Relaxed structures from a DFT study of interstitial H in amorphous In-Zn oxide (In:Zn = 1:2)

They can include metastable forms and reference structures, such as a clean host or a free molecule. Learned potentials proposed many of the starting structures, and made any amorphous part.

A periodic cell (HIn24O84Zn48, charge +1), relaxed in r2SCAN:
157
Lattice="12.459 0 0 0 12.459 0 0 0 12.459" pbc="T T T"
O 5.811 1.427 0.026
Zn 3.514 6.673 0.013
Zn 1.679 3.995 0.071
In 12.32 6.769 0.13
O 8.078 12.107 0.136
In 5.372 3.578 0.23
Zn 11.988 1.942 0.342
Zn 1.634 10.841 0.32
Zn 8.324 2.161 0.38
O 10.185 3.007 0.645
Zn 2.919 1.594 0.705
Zn 4.786 9.463 0.749
O 8.272 6.88 0.78
Zn 8.208 9.001 0.803
O 7.363 3.835 0.965
In 9.263 4.946 0.963
Zn 11.532 9.437 1.02
In 9.966 12.197 1.023
O 5.264 11.315 1.22
O 1.299 2.506 1.335
O 12.42 11.104 1.272
O 11.241 5.553 1.375
Zn 6.729 0.198 1.529
In 6.181 6.78 1.49
O 2.92 9.877 1.477
O 9.668 10.085 1.485
O 6.441 8.833 1.739
O 0.279 8.045 1.844
O 3.882 7.008 1.943
O 11.419 0.976 1.986
O 8.647 1.244 2.183
Zn 2.228 8.217 2.277
O 4.94 3.715 2.436
O 3.467 1.096 2.591
In 3.739 11.496 2.676
In 10.296 2.626 2.767
Zn 3.692 5.215 2.828
Zn 6.91 4.091 2.921
O 1.732 4.945 3.04
Zn 12.176 5.158 2.974
O 9.055 4.465 3.108
In 12.388 11.952 3.148
In 1.505 2.777 3.346
O 6.832 6.069 3.319
Zn 9.293 10.05 3.369
O 6.372 0.492 3.517
Zn 11.589 8.107 3.568
Zn 6.279 9.322 3.577
O 11.955 3.388 3.817
Zn 8.719 6.444 3.77
O 10.092 11.819 3.819
O 1.943 11.212 3.944
In 4.884 2.094 3.962
O 9.569 8.168 4.034
O 11.975 9.964 4.136
O 4.702 10.451 4.192
In 8.405 0.572 4.258
O 2.124 8.171 4.283
O 0.687 1.029 4.481
O 12.093 6.468 4.463
O 7.664 10.325 4.499
Zn 1.786 6.211 4.577
H 2.06 11.933 4.58
O 3.906 5.659 4.729
Zn 3.857 8.727 4.844
O 9.652 2.19 4.888
O 2.965 2.82 4.905
O 6.63 3.417 4.897
Zn 5.732 6.184 4.931
O 5.697 8.139 5.042
Zn 8.594 3.823 5.065
Zn 1.186 9.699 5.075
Zn 10.976 11.077 5.396
In 6.017 11.667 5.424
O 8.936 5.676 5.612
In 11.655 2.003 5.743
Zn 8.6 9.019 5.708
O 4.838 0.926 5.751
Zn 2.131 1.336 5.883
Zn 3.41 4.418 6.099
In 10.979 5.921 6.136
O 7.809 0.143 6.258
O 1.796 5.679 6.505
O 11.421 3.934 6.638
O 9.978 10.021 6.659
O 11.483 12.454 6.661
Zn 6.136 3.967 6.794
O 6.09 5.965 6.881
O 3.483 8.635 6.861
O 0.896 9.857 7.001
O 2.589 12.285 7.027
In 5.634 8.34 7.148
O 0.903 2.224 7.157
O 5.424 10.617 7.201
Zn 0.865 4.192 7.304
In 1.663 7.652 7.33
O 7.792 8.239 7.261
O 11.94 7.391 7.357
Zn 3.379 10.547 7.442
O 4.388 3.493 7.53
Zn 7.685 1.579 7.613
In 8.046 6.159 7.593
Zn 11.509 9.285 7.627
Zn 0.687 11.925 7.61
In 4.237 1.337 7.675
O 7.869 3.622 7.904
In 9.666 11.707 7.918
Zn 10.025 3.539 8.026
O 9.94 5.544 8.143
O 9.414 1.211 8.396
O 6.098 1.011 8.676
Zn 6.296 11.508 8.687
O 1.672 4.193 9.118
Zn 11.195 6.682 9.096
Zn 8.019 8.986 9.122
O 11.181 10.625 9.133
O 5.824 8.496 9.212
O 8.103 10.939 9.16
O 3.186 1.685 9.44
In 0.72 2.323 9.43
O 1.518 7.698 9.36
O 3.124 10.601 9.447
O 0.774 0.226 9.454
O 11.079 2.931 9.498
O 9.815 8.069 9.481
In 3.772 3.731 9.76
O 7.399 6.183 9.765
O 3.72 5.797 10.016
Zn 1.745 9.4 10.017
In 7.797 4.12 10.109
Zn 1.665 5.916 10.146
Zn 2.622 12.405 10.131
Zn 9.937 1.474 10.264
Zn 4.686 9.704 10.258
In 5.466 6.783 10.396
O 5.803 3.527 10.482
Zn 11.044 9.27 10.495
Zn 6.348 1.553 10.554
O 12.082 5.954 10.606
O 5.714 11.326 10.631
Zn 12.044 11.732 10.63
O 8.222 2.203 10.878
Zn 11.23 4.21 10.974
O 9.408 5.042 11.249
In 8.954 7.138 11.186
Zn 7.632 10.971 11.155
O 7.866 9.005 11.329
O 0.538 10.112 11.274
O 0.343 3.046 11.43
O 10.899 0.439 11.623
O 4.4 8.341 11.668
O 3.414 3.212 12.017
Zn 4.754 12.256 12.048
O 10.835 8.218 12.073
O 2.781 12.366 12.105
O 5.369 5.776 12.348
O 1.773 5.928 12.256

A periodic cell (HIn24O84Zn48, charge +1), relaxed in HSE06:
157
Lattice="12.459 0 0 0 12.459 0 0 0 12.459" pbc="T T T"
O 5.81 1.431 0.022
Zn 3.519 6.655 0.005
Zn 1.673 3.981 0.061
In 12.314 6.762 0.141
O 8.068 12.101 0.13
In 5.371 3.578 0.228
Zn 11.974 1.939 0.345
Zn 1.65 10.842 0.321
Zn 8.303 2.177 0.385
Zn 2.922 1.591 0.712
O 10.169 3.001 0.658
O 8.281 6.867 0.786
Zn 8.219 8.986 0.816
Zn 4.786 9.434 0.762
O 7.351 3.847 0.969
In 9.264 4.938 0.967
Zn 11.539 9.443 1.025
In 9.94 12.205 1.008
O 5.267 11.296 1.224
O 1.296 2.494 1.341
O 12.44 11.102 1.274
O 11.244 5.53 1.361
Zn 6.72 0.191 1.53
In 6.191 6.769 1.484
O 2.929 9.869 1.481
O 9.669 10.103 1.488
O 0.269 8.038 1.848
O 6.444 8.81 1.751
O 3.88 6.995 1.93
O 11.389 0.959 1.98
O 8.636 1.238 2.183
Zn 2.223 8.214 2.28
O 4.934 3.701 2.434
O 3.488 1.07 2.582
In 3.745 11.482 2.672
In 10.284 2.613 2.764
Zn 3.687 5.21 2.832
Zn 6.896 4.093 2.924
Zn 12.165 5.155 2.98
O 9.06 4.462 3.099
O 1.722 4.939 3.05
In 12.359 11.948 3.133
In 1.484 2.782 3.343
O 6.829 6.071 3.313
Zn 9.295 10.064 3.375
O 6.369 0.499 3.519
Zn 11.589 8.118 3.587
Zn 6.279 9.325 3.587
O 11.943 3.37 3.804
Zn 8.716 6.447 3.775
O 10.08 11.834 3.836
In 4.872 2.082 3.946
O 1.931 11.237 3.906
O 9.566 8.179 4.037
O 11.965 9.988 4.148
O 4.699 10.454 4.193
In 8.397 0.586 4.257
O 2.122 8.181 4.287
O 0.679 1.02 4.471
O 12.081 6.465 4.466
O 7.661 10.328 4.502
H 1.988 12.005 4.487
Zn 1.784 6.214 4.579
O 3.909 5.663 4.724
O 9.66 2.189 4.881
O 2.953 2.819 4.877
O 6.638 3.414 4.892
Zn 5.732 6.191 4.934
Zn 3.857 8.726 4.857
Zn 8.598 3.829 5.045
O 5.697 8.142 5.057
Zn 1.195 9.735 5.056
Zn 10.962 11.109 5.411
In 6.001 11.686 5.415
O 8.952 5.68 5.611
O 4.806 0.929 5.736
In 11.658 2.007 5.736
Zn 8.603 9.043 5.718
Zn 2.134 1.341 5.877
Zn 3.417 4.412 6.081
In 10.982 5.925 6.136
O 7.767 0.169 6.221
O 1.803 5.684 6.507
O 11.422 3.942 6.63
O 11.494 0.012 6.673
O 9.992 10.029 6.676
Zn 6.157 3.964 6.796
O 6.116 5.952 6.874
O 3.491 8.636 6.866
O 0.924 9.854 6.989
O 2.601 12.31 7.047
In 5.641 8.37 7.145
O 0.892 2.229 7.15
O 5.427 10.628 7.194
Zn 0.87 4.195 7.304
O 11.955 7.387 7.349
In 1.678 7.653 7.325
O 7.79 8.24 7.263
O 4.398 3.491 7.517
Zn 3.376 10.555 7.452
Zn 7.717 1.553 7.621
In 8.048 6.172 7.586
Zn 11.55 9.291 7.601
Zn 0.702 11.973 7.611
In 4.265 1.347 7.669
O 7.895 3.607 7.923
Zn 10.025 3.582 8.022
In 9.709 11.659 7.982
O 9.936 5.575 8.126
O 9.412 1.135 8.431
O 6.111 1.007 8.669
Zn 6.316 11.509 8.684
O 1.669 4.176 9.126
Zn 11.196 6.694 9.089
Zn 8.014 8.96 9.138
O 11.215 10.602 9.146
O 5.812 8.474 9.201
O 8.109 10.908 9.166
O 1.531 7.693 9.343
O 3.24 1.683 9.434
In 0.682 2.34 9.43
O 0.777 0.262 9.467
O 11.057 2.941 9.492
O 9.815 8.061 9.512
O 3.119 10.6 9.453
In 3.77 3.72 9.762
O 7.393 6.182 9.764
O 3.727 5.775 10.03
Zn 1.742 9.395 10.012
In 7.784 4.13 10.11
Zn 2.631 12.421 10.125
Zn 1.663 5.916 10.15
Zn 9.921 1.484 10.278
Zn 4.686 9.694 10.251
In 5.461 6.774 10.392
Zn 6.346 1.57 10.547
O 5.799 3.537 10.484
Zn 11.058 9.25 10.511
O 12.075 5.967 10.609
O 5.711 11.315 10.624
Zn 12.065 11.734 10.638
O 8.214 2.227 10.881
Zn 11.223 4.226 10.967
In 8.955 7.129 11.2
Zn 7.616 10.948 11.159
O 9.39 5.043 11.255
O 7.868 8.984 11.345
O 0.544 10.107 11.277
O 0.322 3.045 11.428
O 10.892 0.427 11.624
O 4.407 8.33 11.66
O 3.419 3.216 12.026
O 10.839 8.207 12.092
Zn 4.77 12.243 12.056
O 2.796 12.366 12.1
O 5.385 5.776 12.347
O 1.761 5.926 12.257

A periodic cell (HIn24O84Zn48, charge +1), relaxed in r2SCAN:
157
Lattice="12.459 0 0 0 12.459 0 0 0 12.459" pbc="T T T"
O 5.788 1.455 0.044
Zn 3.518 6.667 0.033
In 12.281 6.809 0.07
O 8.091 12.279 0.105
In 5.374 3.627 0.221
Zn 1.689 4.031 0.154
Zn 8.333 2.081 0.271
Zn 1.774 10.919 0.345
Zn 12.024 1.941 0.402
Zn 2.973 1.614 0.732
O 10.139 2.935 0.652
O 8.264 6.862 0.68
Zn 8.463 8.934 0.741
Zn 4.823 9.474 0.693
Zn 11.738 9.544 0.757
In 9.228 4.889 0.94
O 7.378 3.74 0.952
In 9.999 12.232 1.012
O 11.208 5.531 1.271
O 0.147 11.15 1.335
O 1.355 2.518 1.386
O 9.83 10.14 1.416
O 5.419 11.314 1.395
In 6.176 6.868 1.514
O 6.59 8.902 1.501
O 3.031 9.861 1.473
Zn 6.762 0.42 1.601
O 0.298 8.072 1.763
O 11.458 0.97 1.996
O 3.927 7.022 1.96
O 8.669 1.14 2.26
Zn 2.242 8.232 2.257
O 4.958 3.805 2.41
O 3.533 1.063 2.58
In 10.252 2.556 2.798
In 3.712 11.447 2.768
Zn 6.939 4.114 2.882
Zn 12.078 5.081 2.87
Zn 3.664 5.246 2.884
Zn 6.525 10.212 2.893
O 1.697 4.987 3.022
O 9.065 4.441 3.104
In 0.07 11.964 3.193
O 6.931 6.111 3.272
Zn 9.601 10.093 3.325
In 1.513 2.805 3.403
Zn 11.661 8.13 3.493
O 6.396 0.64 3.609
O 11.931 3.374 3.798
Zn 8.826 6.447 3.752
In 4.876 2.176 3.925
O 10.308 11.852 3.908
O 9.603 8.207 3.975
O 12.101 9.918 4.15
O 4.995 10.46 4.104
O 2.067 11.294 4.075
O 2.041 8.032 4.232
In 8.473 0.414 4.321
O 7.844 10.547 4.27
O 11.897 6.405 4.37
O 0.741 1.075 4.508
Zn 1.418 6.156 4.549
H 5.438 9.093 4.615
O 3.054 2.947 4.791
O 4.083 5.751 4.769
O 9.627 2.159 4.93
O 6.556 3.612 4.929
Zn 6.015 6 4.953
Zn 3.738 7.672 5
O 5.63 8.184 5.016
Zn 1.396 9.727 5.026
Zn 8.553 3.787 5.101
Zn 2.469 0.394 5.251
Zn 11.184 11.004 5.455
In 5.922 11.73 5.485
O 4.485 0.827 5.624
O 8.904 5.682 5.608
Zn 8.622 9.12 5.566
In 11.702 1.987 5.738
Zn 3.38 4.427 6.023
In 10.943 5.858 6.152
O 7.701 0.119 6.3
O 1.729 5.604 6.424
O 11.45 3.897 6.639
O 10.019 10.014 6.641
O 11.486 12.453 6.691
Zn 6.103 4.019 6.927
O 6.151 6.04 6.904
O 3.498 8.387 6.91
O 1.03 9.613 6.96
O 7.757 8.354 7.118
O 2.568 12.204 7.125
In 5.612 8.393 7.157
O 5.297 10.598 7.212
O 0.825 2.11 7.333
Zn 0.9 4.069 7.323
O 11.868 7.342 7.361
In 1.599 7.54 7.371
O 4.322 3.511 7.514
Zn 3.125 10.352 7.471
Zn 0.724 0.08 7.639
In 3.998 1.376 7.605
In 8.112 6.306 7.614
Zn 11.603 9.313 7.641
Zn 7.611 1.542 7.678
O 7.801 3.55 7.88
In 9.668 11.711 7.877
Zn 10.047 3.425 8.022
O 9.901 5.429 8.156
O 9.413 1.233 8.34
O 5.924 1.015 8.618
Zn 6.182 11.526 8.676
Zn 7.94 9.064 9.025
O 1.653 4.199 9.143
Zn 11.159 6.65 9.088
O 8.039 11.018 9.091
O 5.91 8.512 9.247
O 11.067 10.548 9.186
O 9.608 7.904 9.318
O 1.454 7.651 9.395
O 3.117 1.691 9.474
O 3.06 10.516 9.495
O 0.759 0.235 9.608
In 0.701 2.344 9.575
O 11.054 2.896 9.567
O 7.347 6.14 9.745
In 3.738 3.722 9.775
In 7.777 4.064 10.022
O 3.697 5.792 10.007
Zn 1.651 9.327 10.111
Zn 1.63 5.89 10.183
Zn 4.662 9.696 10.234
Zn 2.637 12.36 10.154
Zn 9.926 1.411 10.253
In 5.434 6.76 10.379
Zn 6.244 1.561 10.512
O 5.774 3.535 10.47
Zn 10.337 9.373 10.499
O 12.023 5.918 10.601
Zn 12.034 11.587 10.648
O 5.725 11.296 10.676
O 8.161 2.134 10.767
Zn 11.181 4.188 11.022
In 8.893 7.023 11.1
Zn 7.677 11.116 11.125
O 9.341 4.952 11.227
O 8.329 9.242 11.244
O 0.602 10.107 11.439
O 0.322 3.1 11.527
O 10.899 0.376 11.597
O 4.409 8.326 11.643
O 3.409 3.252 12.03
O 10.79 8.224 11.993
O 2.916 12.381 12.124
Zn 4.859 12.213 12.157
O 1.761 5.955 12.266
O 5.395 5.81 12.361

A periodic cell (HIn24O84Zn48, charge +1), relaxed in HSE06:
157
Lattice="12.459 0 0 0 12.459 0 0 0 12.459" pbc="T T T"
O 5.789 1.461 0.039
Zn 3.525 6.64 0.008
Zn 1.679 4.017 0.142
In 12.269 6.802 0.083
O 8.089 12.303 0.09
In 5.373 3.626 0.215
Zn 8.31 2.077 0.258
Zn 12.008 1.935 0.4
Zn 1.793 10.92 0.351
Zn 2.97 1.611 0.735
O 10.116 2.918 0.663
O 8.273 6.849 0.677
Zn 8.481 8.918 0.748
Zn 4.828 9.447 0.711
Zn 11.759 9.552 0.769
O 7.369 3.742 0.942
In 9.225 4.871 0.935
In 9.979 12.243 1.001
O 11.201 5.51 1.258
O 1.348 2.507 1.388
O 9.834 10.163 1.41
O 0.182 11.147 1.357
O 5.43 11.3 1.402
In 6.179 6.859 1.503
O 6.596 8.881 1.515
O 3.045 9.856 1.486
Zn 6.751 0.421 1.612
O 0.297 8.061 1.766
O 3.927 7.001 1.934
O 11.438 0.954 1.989
O 8.661 1.118 2.273
Zn 2.248 8.22 2.258
O 4.956 3.791 2.404
O 3.549 1.035 2.564
In 10.236 2.534 2.794
In 3.718 11.434 2.773
Zn 6.933 4.115 2.87
Zn 12.057 5.085 2.878
Zn 3.656 5.238 2.882
Zn 6.521 10.196 2.907
O 1.684 4.981 3.029
O 9.06 4.432 3.089
In 0.062 11.97 3.193
O 6.925 6.115 3.258
Zn 9.61 10.113 3.318
In 1.476 2.813 3.397
Zn 11.662 8.14 3.504
O 6.387 0.666 3.613
O 11.906 3.365 3.778
Zn 8.811 6.463 3.751
In 4.848 2.165 3.898
O 10.309 11.868 3.924
O 9.609 8.221 3.967
O 5 10.477 4.115
O 2.07 11.31 4.07
O 2.056 8.027 4.235
O 12.099 9.935 4.158
In 8.467 0.412 4.325
O 7.859 10.552 4.258
O 11.895 6.408 4.377
O 0.717 1.081 4.504
Zn 1.413 6.158 4.55
H 5.432 9.095 4.632
O 3.036 2.942 4.752
O 4.082 5.74 4.764
O 9.626 2.157 4.926
O 6.563 3.658 4.931
Zn 6.015 5.946 4.948
Zn 3.745 7.65 5.024
O 5.628 8.193 5.023
Zn 1.401 9.728 5.007
Zn 8.562 3.802 5.071
Zn 2.46 0.407 5.246
Zn 11.175 11.028 5.461
In 5.898 11.761 5.482
O 4.476 0.851 5.622
O 8.92 5.697 5.599
Zn 8.63 9.142 5.569
In 11.687 1.986 5.742
Zn 3.38 4.407 6.006
In 10.942 5.869 6.151
O 7.664 0.137 6.268
O 1.737 5.607 6.428
O 11.435 3.907 6.625
O 11.497 0.002 6.706
O 10.038 10.018 6.655
Zn 6.122 4.018 6.943
O 6.167 6.035 6.902
O 3.512 8.376 6.921
O 1.053 9.596 6.95
In 5.62 8.414 7.148
O 7.759 8.355 7.115
O 2.577 12.224 7.124
O 5.303 10.607 7.206
O 0.797 2.132 7.337
Zn 0.883 4.086 7.329
O 11.885 7.331 7.359
In 1.617 7.538 7.374
O 4.329 3.506 7.504
Zn 3.125 10.361 7.482
Zn 0.74 0.113 7.643
In 4.022 1.378 7.607
In 8.107 6.317 7.601
Zn 11.631 9.305 7.629
Zn 7.639 1.516 7.683
O 7.825 3.536 7.902
In 9.718 11.674 7.928
Zn 10.033 3.465 8.019
O 9.892 5.463 8.134
O 9.418 1.17 8.361
O 5.935 1.009 8.611
Zn 6.206 11.526 8.671
Zn 7.932 9.047 9.034
Zn 11.153 6.661 9.084
O 8.055 10.996 9.091
O 1.648 4.194 9.153
O 5.902 8.498 9.232
O 11.094 10.523 9.206
O 9.6 7.897 9.347
O 1.469 7.65 9.386
O 3.148 1.696 9.462
O 3.059 10.517 9.499
O 0.764 0.269 9.615
In 0.67 2.362 9.569
O 11.034 2.912 9.554
O 7.341 6.142 9.746
In 3.729 3.718 9.779
In 7.76 4.075 10.027
O 3.704 5.777 10.042
Zn 1.652 9.325 10.115
Zn 1.62 5.894 10.192
Zn 4.666 9.693 10.232
Zn 2.64 12.376 10.156
Zn 9.915 1.424 10.257
In 5.433 6.76 10.372
Zn 6.241 1.575 10.503
O 5.764 3.542 10.466
Zn 10.334 9.356 10.516
O 12.011 5.934 10.606
O 5.727 11.291 10.672
Zn 12.054 11.599 10.651
O 8.152 2.156 10.754
Zn 11.176 4.204 11.01
In 8.882 7.013 11.107
Zn 7.669 11.103 11.132
O 9.325 4.952 11.227
O 8.329 9.234 11.259
O 0.615 10.118 11.444
O 0.302 3.096 11.52
O 10.892 0.37 11.596
O 4.424 8.32 11.637
O 3.412 3.257 12.037
O 10.8 8.225 12.015
O 2.932 12.379 12.121
Zn 4.876 12.206 12.169
O 1.745 5.954 12.268
O 5.418 5.808 12.354

A periodic cell (HIn24O84Zn48, charge +1), relaxed in r2SCAN:
157
Lattice="12.459 0 0 0 12.459 0 0 0 12.459" pbc="T T T"
Zn 3.521 6.694 0.031
Zn 1.68 4.05 0.144
In 12.295 6.786 0.138
O 8.155 12.188 0.066
In 5.36 3.599 0.212
Zn 8.358 2.11 0.349
Zn 1.602 10.838 0.31
Zn 12.003 1.957 0.393
Zn 2.891 1.63 0.708
O 10.163 2.973 0.664
Zn 4.82 9.486 0.732
O 8.245 6.872 0.806
Zn 8.199 8.998 0.836
O 7.356 3.748 0.978
In 9.218 4.916 0.984
Zn 11.517 9.434 1.03
In 10.033 12.186 1.064
O 5.221 11.354 1.163
Zn 6.713 0.231 1.297
O 11.212 5.517 1.324
O 12.403 11.098 1.3
O 1.301 2.561 1.384
O 2.907 9.837 1.414
In 6.152 6.815 1.527
O 9.652 10.096 1.5
O 6.441 8.865 1.779
O 0.25 8.04 1.859
O 11.484 0.971 2.029
O 3.898 7.023 1.969
O 8.7 1.173 2.222
Zn 2.211 8.217 2.269
O 4.932 3.802 2.409
O 3.455 1.116 2.576
In 3.626 11.475 2.605
In 10.293 2.578 2.796
Zn 6.919 4.091 2.909
Zn 12.098 5.111 2.928
Zn 3.655 5.259 2.888
O 1.696 4.988 3.043
O 9.071 4.437 3.124
In 0.064 11.943 3.186
O 6.363 0.623 3.292
O 6.905 6.067 3.304
In 1.513 2.797 3.406
Zn 9.326 10.042 3.391
H 5.85 12.236 3.426
Zn 11.618 8.155 3.617
Zn 6.274 9.412 3.622
O 11.946 3.386 3.841
Zn 8.797 6.428 3.777
O 10.172 11.78 3.846
In 4.819 2.21 3.915
O 5.024 10.854 3.998
O 2.05 11.294 3.996
O 9.585 8.178 4.066
O 2.072 8.065 4.247
O 12.096 9.959 4.195
In 8.449 0.465 4.259
O 11.943 6.425 4.429
O 0.743 1.058 4.51
Zn 1.488 6.181 4.568
O 7.73 10.402 4.552
O 3.032 2.952 4.829
O 4.043 5.81 4.761
O 9.652 2.144 4.907
O 6.587 3.419 4.886
Zn 3.82 7.828 4.929
Zn 5.971 6.15 4.972
O 5.707 8.176 5.027
Zn 1.406 9.754 5.021
Zn 8.582 3.769 5.081
Zn 2.513 0.369 5.19
Zn 11.084 11.067 5.421
O 4.558 0.822 5.578
O 8.903 5.639 5.628
In 11.712 2.015 5.737
Zn 8.666 9.055 5.736
In 5.945 11.634 5.668
Zn 3.417 4.466 6.026
O 7.636 0.277 6.178
In 10.942 5.894 6.18
O 1.757 5.609 6.442
O 11.482 0.016 6.677
O 11.431 3.921 6.66
O 10.072 10.016 6.691
Zn 6.138 3.951 6.84
O 6.125 5.952 6.904
O 3.534 8.402 6.897
O 1.113 9.627 6.956
O 2.597 12.222 7.08
O 7.795 8.263 7.249
In 5.643 8.364 7.16
O 0.812 2.142 7.333
Zn 0.907 4.093 7.306
O 5.305 10.567 7.317
O 11.915 7.364 7.371
In 1.658 7.534 7.373
O 4.354 3.509 7.49
Zn 3.126 10.354 7.48
Zn 0.746 0.115 7.589
In 4.036 1.386 7.563
In 8.063 6.191 7.629
Zn 11.7 9.338 7.584
Zn 7.663 1.564 7.662
O 7.867 3.59 7.909
Zn 10.035 3.517 8.043
In 9.765 11.651 8.007
O 9.928 5.52 8.175
O 9.387 1.143 8.418
O 5.975 1.018 8.576
Zn 6.236 11.534 8.741
O 1.658 4.218 9.139
Zn 11.179 6.695 9.112
Zn 7.985 8.985 9.146
O 8.076 10.943 9.133
O 5.862 8.486 9.238
O 11.234 10.568 9.163
O 3.19 1.691 9.446
O 1.451 7.673 9.397
O 9.754 8.039 9.507
O 3.084 10.562 9.501
O 0.752 0.307 9.562
In 0.644 2.403 9.557
O 10.992 2.94 9.586
In 3.746 3.737 9.754
O 7.389 6.176 9.773
O 3.703 5.806 10.021
In 7.793 4.113 10.099
Zn 1.708 9.365 10.063
Zn 2.609 12.407 10.114
Zn 1.639 5.91 10.196
Zn 4.681 9.686 10.249
Zn 9.894 1.44 10.302
In 5.458 6.768 10.403
Zn 6.261 1.589 10.463
O 5.78 3.566 10.457
Zn 11.005 9.228 10.504
O 12.042 5.957 10.634
O 5.706 11.316 10.651
Zn 12.051 11.705 10.655
O 8.16 2.182 10.843
Zn 11.164 4.234 11.054
Zn 7.645 10.988 11.148
In 8.914 7.135 11.221
O 9.349 5.035 11.287
O 0.496 10.069 11.318
O 7.864 9.037 11.368
O 0.305 3.132 11.513
O 10.916 0.435 11.646
O 4.42 8.334 11.677
O 3.389 3.245 12.019
Zn 4.664 12.263 11.989
O 10.789 8.213 12.099
O 2.712 12.391 12.113
O 1.768 5.973 12.286
O 5.736 1.435 12.392
O 5.38 5.787 12.367

A periodic cell (HIn24O84Zn48, charge +1), relaxed in HSE06:
157
Lattice="12.459 0 0 0 12.459 0 0 0 12.459" pbc="T T T"
Zn 3.526 6.672 0.016
Zn 1.673 4.031 0.129
In 12.289 6.784 0.146
O 8.148 12.185 0.068
In 5.36 3.599 0.205
Zn 8.345 2.13 0.35
Zn 1.621 10.843 0.317
Zn 11.994 1.944 0.395
Zn 2.9 1.625 0.716
O 10.156 2.979 0.667
Zn 4.814 9.46 0.744
O 8.252 6.866 0.81
Zn 8.207 8.989 0.848
O 7.347 3.764 0.975
In 9.214 4.916 0.985
Zn 11.529 9.45 1.035
In 10.01 12.197 1.063
O 5.219 11.335 1.159
Zn 6.696 0.221 1.291
O 11.21 5.508 1.312
O 12.435 11.102 1.315
O 1.301 2.546 1.388
O 2.916 9.834 1.432
In 6.157 6.807 1.517
O 9.655 10.114 1.504
O 6.44 8.844 1.787
O 3.898 7.006 1.95
O 0.245 8.036 1.86
O 11.461 0.957 2.029
O 8.697 1.188 2.221
Zn 2.211 8.209 2.272
O 4.924 3.789 2.402
O 3.482 1.091 2.567
In 3.64 11.464 2.613
In 10.291 2.578 2.786
Zn 6.905 4.095 2.903
Zn 12.085 5.124 2.932
Zn 3.649 5.255 2.887
O 9.075 4.442 3.11
O 1.687 4.985 3.056
In 0.069 11.95 3.182
O 6.369 0.62 3.285
O 6.9 6.07 3.294
In 1.485 2.809 3.402
Zn 9.316 10.058 3.396
H 5.866 12.236 3.421
Zn 11.618 8.171 3.626
Zn 6.27 9.399 3.637
O 11.931 3.387 3.824
Zn 8.79 6.439 3.774
In 4.81 2.2 3.897
O 10.145 11.794 3.858
O 5.038 10.862 3.997
O 2.054 11.317 3.99
O 9.591 8.188 4.061
O 2.074 8.065 4.25
O 12.09 9.99 4.198
In 8.45 0.498 4.252
O 11.936 6.433 4.437
O 0.719 1.07 4.501
Zn 1.476 6.184 4.575
O 7.724 10.376 4.566
O 3.018 2.93 4.801
O 4.045 5.794 4.758
O 9.66 2.159 4.898
O 6.59 3.419 4.871
Zn 5.968 6.151 4.97
Zn 3.807 7.794 4.966
O 5.695 8.166 5.041
Zn 1.406 9.765 5.001
Zn 8.582 3.787 5.051
Zn 2.512 0.398 5.18
Zn 11.066 11.099 5.423
O 4.57 0.833 5.572
O 8.914 5.653 5.623
In 11.701 2.022 5.738
Zn 8.674 9.063 5.748
In 5.949 11.646 5.656
Zn 3.415 4.442 6.01
O 7.621 0.3 6.139
In 10.938 5.906 6.179
O 1.768 5.614 6.45
O 11.422 3.938 6.65
O 11.487 0.032 6.683
O 10.09 10.018 6.699
Zn 6.152 3.941 6.84
O 6.145 5.929 6.895
O 3.542 8.399 6.911
O 1.13 9.612 6.942
O 2.605 12.247 7.071
In 5.648 8.397 7.154
O 0.774 2.166 7.341
Zn 0.898 4.111 7.315
O 7.791 8.258 7.253
O 5.321 10.58 7.303
O 11.928 7.353 7.372
In 1.671 7.536 7.378
O 4.362 3.493 7.472
Zn 3.117 10.369 7.486
Zn 0.757 0.151 7.588
In 4.081 1.376 7.559
In 8.053 6.199 7.623
Zn 11.723 9.33 7.569
Zn 7.702 1.54 7.662
O 7.886 3.575 7.925
Zn 10.027 3.562 8.04
In 9.795 11.612 8.042
O 9.915 5.551 8.156
O 9.393 1.078 8.447
O 6.008 1.009 8.566
Zn 6.261 11.529 8.741
Zn 11.172 6.697 9.111
O 8.091 10.916 9.139
O 1.653 4.195 9.155
O 5.849 8.468 9.226
Zn 7.977 8.964 9.159
O 11.264 10.551 9.172
O 3.274 1.671 9.441
O 1.467 7.665 9.391
O 9.754 8.033 9.534
O 3.076 10.56 9.499
O 0.754 0.347 9.567
In 0.581 2.424 9.552
O 10.956 2.96 9.588
In 3.74 3.717 9.755
O 7.379 6.175 9.77
O 3.709 5.777 10.037
In 7.778 4.122 10.103
Zn 1.706 9.358 10.07
Zn 2.609 12.424 10.109
Zn 1.635 5.905 10.203
Zn 4.679 9.679 10.242
Zn 9.875 1.443 10.312
In 5.449 6.76 10.393
Zn 6.257 1.602 10.454
O 5.775 3.573 10.457
Zn 11.009 9.22 10.518
O 12.031 5.963 10.642
O 5.706 11.305 10.642
Zn 12.071 11.714 10.654
O 8.151 2.203 10.846
Zn 11.147 4.245 11.071
In 8.911 7.133 11.233
Zn 7.636 10.974 11.152
O 9.325 5.043 11.293
O 0.507 10.078 11.325
O 7.868 9.023 11.382
O 0.284 3.124 11.513
O 10.907 0.423 11.648
O 4.418 8.325 11.666
O 3.394 3.245 12.025
Zn 4.676 12.252 11.992
O 10.798 8.214 12.115
O 2.726 12.391 12.105
O 1.754 5.968 12.29
O 5.734 1.438 12.388
O 5.397 5.787 12.362
